Relaxed crystal structures

La2OSeF2 (R-3m), relaxed in r2SCAN+rVV10:
{"group": "R-3m", "cell": {"a": 4.138, "c": 44.429}, "sites": [["La", "6c", 0, 0, 0.1331], ["La", "6c", 0, 0, 0.2934], ["O", "6c", 0, 0, 0.1864], ["Se", "6c", 0, 0, 0.4206], ["F", "6c", 0, 0, 0.0355], ["F", "6c", 0, 0, 0.3481]]}

LaSeF (P63/mmc), relaxed in r2SCAN+rVV10:
{"group": "P6_3/mmc", "cell": {"a": 4.209, "c": 8.195}, "sites": [["La", "2c", "1/3", "2/3", 0.25], ["F", "2d", "1/3", "2/3", 0.75], ["Se", "2a", 0, 0, 0]]}

LaVO4 (P21/c), relaxed in r2SCAN+rVV10:
{"group": "P2_1/n", "cell": {"a": 7.017, "b": 7.259, "c": 6.7, "beta": 104.84}, "sites": [["La", "4e", 0.277, 0.1573, 0.1045], ["V", "4e", 0.3008, 0.1659, 0.616], ["O", "4e", 0.2442, 0.9986, 0.4283], ["O", "4e", 0.3859, 0.3448, 0.4969], ["O", "4e", 0.4838, 0.1073, 0.8249], ["O", "4e", 0.118, 0.2219, 0.7299]]}

LaPS4 (P21/c), relaxed in r2SCAN+rVV10:
{"group": "P2_1/n", "cell": {"a": 8.503, "b": 8.727, "c": 7.663, "beta": 103.15}, "sites": [["La", "4e", 0.2893, 0.1646, 0.1056], ["P", "4e", 0.3049, 0.1663, 0.6137], ["S", "4e", 0.2246, 1.0067, 0.4197], ["S", "4e", 0.3922, 0.3409, 0.4803], ["S", "4e", 0.4838, 0.1123, 0.8299], ["S", "4e", 0.1242, 0.2193, 0.7375]]}

LaPS4 (Pnna), relaxed in r2SCAN+rVV10:
{"group": "Pnna", "cell": {"a": 6.692, "b": 9.076, "c": 9.06}, "sites": [["La", "4d", 0.6759, 0.25, 0.25], ["P", "4c", 0.25, 0, 0.1751], ["S", "8e", 0.3377, 0.177, 0.0539], ["S", "8e", 0.0111, 0.0379, 0.3148]]}

LaPS4 (P42/mnm), relaxed in r2SCAN+rVV10:
{"group": "P4_2/mnm", "cell": {"a": 8.033, "c": 9.667}, "sites": [["La", "4d", 0, 0.5, 0.25], ["P", "4f", 0.2407, 0.2407, 0], ["S", "8i", 0.2865, 0.9914, 0], ["S", "8j", 0.3349, 0.3349, 0.1793]]}

LaPS4 (Pnnm), relaxed in r2SCAN+rVV10:
{"group": "Pnnm", "cell": {"a": 6.706, "b": 8.909, "c": 9.771}, "sites": [["La", "4e", 0, 0, 0.2464], ["P", "4g", 0.2742, 0.2448, 0], ["S", "4g", 0.2601, 0.0158, 0], ["S", "4g", 0.4352, 0.6836, 0], ["S", "8h", 0.1391, 0.319, 0.1741]]}

LaPSeS3 (Pnnm), relaxed in r2SCAN+rVV10:
{"group": "Pnnm", "cell": {"a": 6.581, "b": 9.067, "c": 9.959}, "sites": [["La", "4e", 0, 0, 0.2417], ["P", "4g", 0.2802, 0.2473, 0], ["S", "4g", 0.2625, 0.0223, 0], ["Se", "4g", 0.3971, 0.6813, 0], ["S", "8h", 0.1421, 0.3189, 0.1715]]}

LaPSeS3 (P21/c), relaxed in r2SCAN+rVV10:
{"group": "P2_1/n", "cell": {"a": 6.833, "b": 8.97, "c": 9.861, "beta": 91.5}, "sites": [["La", "4e", 0.9957, 1.0048, 0.2459], ["P", "4e", 0.2741, 0.2441, 0.9956], ["S", "4e", 0.2582, 0.0169, 1.0061], ["S", "4e", 0.4419, 0.6834, -0.0013], ["Se", "4e", 0.1231, 0.3357, 0.1707], ["S", "4e", 0.1469, 0.3077, 0.8153]]}

LaPSe2S2 (Pnnm), relaxed in r2SCAN+rVV10:
{"group": "Pnnm", "cell": {"a": 7.001, "b": 9.051, "c": 9.936}, "sites": [["La", "4e", 0, 0, 0.2456], ["P", "4g", 0.2735, 0.2434, 0], ["S", "4g", 0.2552, 0.0176, 0], ["S", "4g", 0.4502, 0.6836, 0], ["Se", "8h", 0.133, 0.3236, 0.1834]]}

LaSI (Pbca), relaxed in r2SCAN+rVV10:
{"group": "Pbca", "cell": {"a": 14.626, "b": 7.381, "c": 7.062}, "sites": [["La", "8c", 0.0852, 0.4717, 0.2561], ["S", "8c", 0.9775, 0.2568, 0.001], ["I", "8c", 0.1975, 0.0883, 0.1921]]}

LaPSeS3 (I41cd), relaxed in r2SCAN+rVV10:
{"group": "I4_1cd", "cell": {"a": 11.165, "c": 19.708}, "sites": [["La", "8a", 0, 0, 0], ["La", "8a", 0, 0, 0.25], ["P", "16b", 0.0372, 0.25, 0.1222], ["S", "16b", 0.1358, 0.0959, 0.1225], ["S", "16b", 0.1352, 0.404, 0.127], ["S", "16b", 0.9382, 0.2524, 0.0351], ["Se", "16b", 0.9157, 0.2481, 0.2099]]}
